Relaxed point defects in Mg4CdSe5 (P3m1)

Each is one defect in a periodic cell, named by the atoms that it adds and removes. Nearby atoms may have rearranged, and its site needn't be the most stable one. Unless it was free, the lattice is the bulk crystal's, which may come from another functional.

Ag in place of one Mg atom (AgCd8Mg31Se40, atomic moments summing to 0.7 μB), relaxed in r2SCAN+rVV10:
80
Lattice="8.4631 0 0 4.2316 7.3293 0 0 0 34.205" pbc="T T T"
Mg 0.015 0.01 -0.002
Mg 4.238 0.007 0.001
Mg 2.125 3.671 0.002
Mg 6.355 3.67 0.022
Se 4.242 2.452 0.805
Se 8.48 2.454 0.804
Se 6.362 6.121 0.805
Se 10.596 6.122 0.792
Mg 4.22 2.431 3.372
Mg 8.456 2.432 3.371
Mg 6.338 6.099 3.372
Mg 10.57 6.099 3.362
Se 6.332 3.649 4.171
Se 10.564 3.653 4.174
Se 8.45 7.313 4.175
Se 12.679 7.314 4.173
Mg 0.013 0.013 6.741
Mg 4.247 0.013 6.743
Mg 2.13 3.679 6.742
Mg 6.361 3.678 6.739
Se 4.251 2.461 7.545
Se 8.482 2.461 7.543
Se 6.366 6.125 7.544
Se 10.598 6.126 7.548
Mg 4.224 2.436 10.116
Mg 8.454 2.436 10.113
Mg 6.339 6.1 10.114
Mg 10.571 6.101 10.117
Se 6.335 3.654 10.917
Se 10.565 3.653 10.915
Se 8.449 7.318 10.915
Se 12.682 7.319 10.917
Mg 0.015 0.013 13.486
Mg 4.243 0.011 13.484
Mg 2.128 3.676 13.484
Mg 6.361 3.677 13.487
Se 4.249 2.459 14.282
Se 8.482 2.459 14.289
Se 6.366 6.124 14.289
Se 10.597 6.124 14.282
Mg 4.22 2.433 16.849
Mg 10.571 6.099 16.849
Mg 8.454 2.434 16.858
Mg 6.338 6.097 16.859
Se 6.329 3.648 17.653
Se 10.566 3.654 17.654
Se 8.451 7.316 17.653
Se 12.679 7.315 17.655
Mg 0.024 0.017 20.225
Mg 4.257 0.016 20.223
Mg 2.139 3.685 20.223
Mg 6.358 3.673 20.223
Se 4.248 2.458 21.02
Se 8.489 2.469 20.99
Se 6.378 6.122 20.989
Se 10.61 6.131 21.02
Cd 8.427 2.391 23.637
Cd 6.295 6.071 23.635
Cd 4.173 2.392 23.674
Cd 10.571 6.082 23.67
Se 6.32 3.633 24.597
Se 10.548 3.652 24.647
Se 4.249 7.326 24.639
Se 8.448 7.286 24.642
Mg 6.286 3.619 27.154
Mg 10.576 3.686 27.216
Mg 8.473 7.323 27.209
Ag 0.125 0.078 27.275
Se 4.198 2.425 28.011
Se 8.41 2.559 28.019
Se 6.409 5.999 28.014
Se 10.613 6.133 28.066
Cd 8.399 2.408 30.638
Cd 6.294 6.031 30.639
Cd 4.189 2.395 30.658
Cd 10.536 6.063 30.686
Se 10.544 3.622 31.637
Se 8.417 7.291 31.635
Se 12.678 7.306 31.631
Se 6.306 3.621 31.666

Na in place of one Cd atom (Cd7Mg32NaSe40, charge -1), relaxed in r2SCAN+rVV10:
80
Lattice="8.4631 0 0 4.2316 7.3293 0 0 0 34.205" pbc="T T T"
Se 4.257 2.462 0.83
Se 8.489 2.467 0.825
Se 6.372 6.13 0.831
Se 10.603 6.13 0.83
Mg 4.222 2.431 3.388
Mg 8.455 2.436 3.383
Mg 6.341 6.101 3.388
Mg 10.566 6.1 3.388
Se 6.333 3.651 4.205
Se 10.566 3.652 4.212
Se 8.449 7.316 4.228
Se 12.68 7.317 4.204
Mg 0.013 0.012 6.771
Mg 4.245 0.014 6.804
Mg 2.132 3.68 6.781
Mg 6.359 3.68 6.773
Se 4.252 2.47 7.589
Se 8.48 2.46 7.569
Se 6.358 6.122 7.585
Se 10.606 6.124 7.589
Mg 8.451 2.434 10.144
Mg 4.225 2.451 10.174
Mg 6.32 6.091 10.168
Mg 10.585 6.095 10.173
Se 10.552 3.645 10.948
Se 8.445 7.314 10.879
Se 8.45 0.003 10.97
Se 6.346 3.647 10.966
Mg 4.235 0.002 13.451
Mg 8.476 0.058 13.576
Mg 6.399 3.652 13.571
Mg 10.55 3.651 13.551
Se 4.246 2.436 14.223
Se 10.578 6.129 14.229
Se 6.376 6.128 14.261
Se 8.484 2.462 14.46
Mg 4.215 2.394 16.803
Mg 6.361 6.108 16.839
Mg 10.535 6.109 16.809
Mg 8.454 2.434 17.214
Se 2.176 3.69 17.576
Se 6.25 3.68 17.572
Se 4.206 7.228 17.57
Se 8.448 7.313 17.689
Mg 2.19 3.704 20.168
Mg 6.284 3.695 20.167
Mg 4.231 7.262 20.166
Mg 8.462 7.328 20.318
Se 8.476 2.454 20.459
Se 6.338 6.103 21.041
Se 4.239 2.453 21.074
Se 10.594 6.109 21.064
Na 8.536 2.51 23.224
Cd 4.224 2.437 23.798
Cd 6.145 5.988 23.792
Cd 10.616 6.073 23.788
Se 8.411 0.153 24.62
Se 6.427 3.543 24.63
Se 8.393 7.255 24.606
Se 2.101 3.64 24.666
Mg 4.242 0.006 27.146
Mg 8.476 0.036 27.133
Mg 6.371 3.671 27.141
Mg 2.15 3.688 27.174
Se 4.265 2.449 28.009
Se 8.496 2.475 28.025
Se 6.356 6.123 27.99
Se 10.603 6.141 28.006
Cd 4.205 2.401 30.625
Cd 8.437 2.417 30.629
Cd 6.307 6.074 30.608
Cd 10.548 6.082 30.623
Se 2.111 3.652 31.647
Se 6.332 3.65 31.648
Se 8.442 7.303 31.647
Se 12.681 7.315 31.649
Mg 0.02 0.018 34.194
Mg 4.25 0.016 34.194
Mg 2.138 3.683 34.193
Mg 6.367 3.683 34.193

Na in place of one Cd atom (Cd7Mg32NaSe40, charge +1), relaxed in r2SCAN+rVV10:
80
Lattice="8.4631 0 0 4.2316 7.3293 0 0 0 34.205" pbc="T T T"
Mg 8.47 0.024 0.026
Mg 6.369 3.668 0.032
Mg 4.259 0.022 0.129
Mg 10.574 3.666 0.055
Se 4.249 2.485 0.792
Se 8.473 2.454 0.799
Se 6.355 6.122 0.763
Se 10.616 6.111 0.791
Mg 4.222 2.445 3.38
Mg 8.449 2.431 3.387
Mg 6.332 6.096 3.358
Mg 10.579 6.093 3.379
Se 10.56 3.648 4.142
Se 6.333 3.656 4.14
Se 8.448 7.315 4.114
Se 12.684 7.313 4.142
Mg 0.016 0.012 6.716
Mg 4.245 0.013 6.698
Mg 2.13 3.678 6.718
Mg 6.362 3.681 6.715
Se 4.252 2.458 7.493
Se 8.482 2.46 7.497
Se 6.371 6.127 7.497
Se 10.596 6.128 7.493
Mg 4.223 2.433 10.059
Mg 8.452 2.432 10.061
Mg 6.34 6.099 10.06
Mg 10.569 6.098 10.059
Se 10.564 3.65 10.862
Se 6.333 3.652 10.865
Se 8.45 7.316 10.865
Se 12.681 7.314 10.865
Mg 0.022 0.015 13.417
Mg 4.255 0.016 13.415
Mg 2.131 3.676 13.414
Mg 6.369 3.681 13.417
Se 4.256 2.465 14.236
Se 8.486 2.461 14.246
Se 6.377 6.13 14.243
Se 10.606 6.124 14.236
Mg 4.227 2.448 16.774
Mg 8.455 2.431 16.79
Mg 6.36 6.108 16.782
Mg 10.587 6.087 16.774
Se 4.249 0 17.62
Se 2.105 3.647 17.632
Se 6.335 3.663 17.625
Se 4.23 7.306 17.624
Mg 4.33 0.064 20.145
Mg 8.494 0.111 20.153
Mg 6.45 3.659 20.156
Mg 10.568 3.662 20.17
Se 6.425 6.171 20.941
Se 4.29 2.515 21.023
Se 10.659 6.131 21.028
Se 8.497 2.477 21.088
Cd 6.922 6.419 23.422
Cd 4.001 2.619 23.611
Cd 10.591 5.768 23.608
Na 8.003 2.026 23.763
Se 4.652 0.235 24.694
Se 10.243 3.433 24.675
Se 5.772 4.381 24.896
Se 4.507 6.436 24.925
Mg 10.557 3.652 27.211
Mg 4.343 0.078 27.305
Mg 6.282 3.812 27.517
Mg 4.296 7.195 27.529
Se 8.389 2.402 27.852
Se 4.208 2.501 28.078
Se 10.586 6.057 28.085
Se 6.511 6.222 28.204
Cd 8.415 2.411 30.595
Cd 4.167 2.412 30.763
Cd 10.523 6.046 30.771
Cd 6.362 6.109 30.896
Se 8.422 0.011 31.613
Se 6.341 3.621 31.62
Se 4.26 0.014 31.744
Se 10.506 3.611 31.653

Na in place of one Cd atom (Cd7Mg32NaSe40, atomic moments summing to 0.6 μB), relaxed in r2SCAN+rVV10:
80
Lattice="8.4631 0 0 4.2316 7.3293 0 0 0 34.205" pbc="T T T"
Mg 4.273 0.005 0.013
Mg 2.23 3.714 0.068
Mg 6.265 3.824 0.102
Se 8.459 2.628 0.732
Se 10.651 6.169 0.811
Se 6.31 6.292 0.81
Se 4.285 2.42 0.889
Mg 8.445 2.536 3.314
Mg 4.236 2.45 3.446
Mg 10.596 6.15 3.378
Mg 6.311 6.208 3.377
Se 8.432 0.105 4.176
Se 6.329 3.747 4.159
Se 10.571 3.697 4.173
Se 8.464 7.327 4.205
Mg 8.472 0.081 6.747
Mg 6.364 3.738 6.733
Mg 10.594 3.712 6.744
Mg 4.254 0.036 6.768
Se 4.261 2.496 7.532
Se 8.475 2.522 7.556
Se 6.354 6.179 7.552
Se 10.615 6.156 7.551
Mg 4.23 2.446 10.107
Mg 8.452 2.457 10.124
Mg 6.334 6.118 10.122
Mg 10.579 6.107 10.122
Se 8.448 0.008 10.925
Se 6.33 3.67 10.923
Se 10.573 3.657 10.918
Se 8.455 7.325 10.912
Mg 2.139 3.649 13.49
Mg 6.362 3.656 13.494
Mg 4.249 7.323 13.496
Mg 8.483 7.315 13.486
Se 4.257 2.429 14.296
Se 8.486 2.441 14.293
Se 6.371 6.103 14.293
Se 10.603 6.096 14.291
Mg 4.23 2.373 16.867
Mg 8.459 2.383 16.865
Mg 6.342 6.044 16.865
Mg 10.577 6.038 16.862
Se 2.111 3.59 17.667
Se 6.337 3.596 17.666
Se 4.221 7.263 17.66
Se 8.457 7.253 17.662
Mg 2.145 3.597 20.241
Mg 6.37 3.606 20.241
Mg 4.251 7.278 20.233
Mg 8.491 7.261 20.234
Se 4.266 2.375 21.022
Se 8.492 2.393 21.028
Se 10.612 6.046 21.02
Se 6.371 6.058 21.015
Cd 4.224 2.301 23.677
Cd 8.441 2.351 23.688
Cd 6.298 6.016 23.665
Cd 10.568 5.981 23.672
Se 2.135 3.553 24.646
Se 6.328 3.589 24.637
Se 8.458 7.198 24.656
Se 4.21 7.251 24.657
Mg 8.482 0.046 27.23
Mg 2.14 3.571 27.216
Mg 6.423 3.635 27.2
Mg 8.519 7.215 27.222
Se 4.314 2.348 27.956
Se 8.499 2.458 28.025
Se 10.66 6.025 28.016
Se 6.354 6.101 28.036
Cd 4.342 2.046 30.542
Na 8.257 3.156 30.708
Cd 10.76 6.058 30.665
Cd 6.02 6.387 30.65
Se 8.26 0.48 31.581
Se 8.46 7.007 31.645
Se 2.484 3.605 31.692
Se 5.739 3.984 31.778
Mg 8.436 0.158 34.103
